Relaxed surfaces of BiCs3O (Cm)

Miller indices refer to the conventional cell with roughly a = 28.5 Å, b = 6.5 Å, c = 6.5 Å, beta = 103.3°. A slab's termination, or an adsorbate's site, needn't be the most stable one. Unless it was free, the lattice is the bulk crystal's, which may come from another functional.

A (001) slab (6 Bi, 18 Cs and 6 O atoms), relaxed in r2SCAN+rVV10 with the first 13 atoms held:
30
Lattice="6.6091 0 0 3.3045 14.2273 0 0 0 27.9762" pbc="T T F"
Cs 6.609 7.599 11.753
O 1.514 0.517 11.921
O 5.095 0.517 11.921
Cs 3.305 9.761 12.346
Cs 6.609 12.188 12.536
Bi 6.609 0.132 13.246
O 3.305 12.327 13.191
Cs 3.305 2.319 13.424
Cs 6.609 4.721 14.552
Cs 3.305 6.782 14.822
Bi 6.609 8.877 15.388
Cs 3.305 11.206 16.111
Cs 6.609 13.403 16.241
Cs 3.305 8.986 7.962
Cs 6.609 6.388 8.301
Bi 6.609 10.462 9.244
Cs 3.305 0.744 9.817
Cs 3.305 12.725 9.899
Cs 6.609 2.906 10.577
Bi 3.305 5.322 10.8
Cs 6.609 1.326 17.214
Bi 3.305 3.664 17.194
Cs 3.305 8.052 18.362
O 4.838 13.188 18.354
O 8.38 13.188 18.354
Cs 6.609 5.421 18.476
Cs 6.609 10.719 18.933
O 3.305 10.612 19.128
Bi 3.305 12.591 19.601
Cs 3.305 0.742 19.832
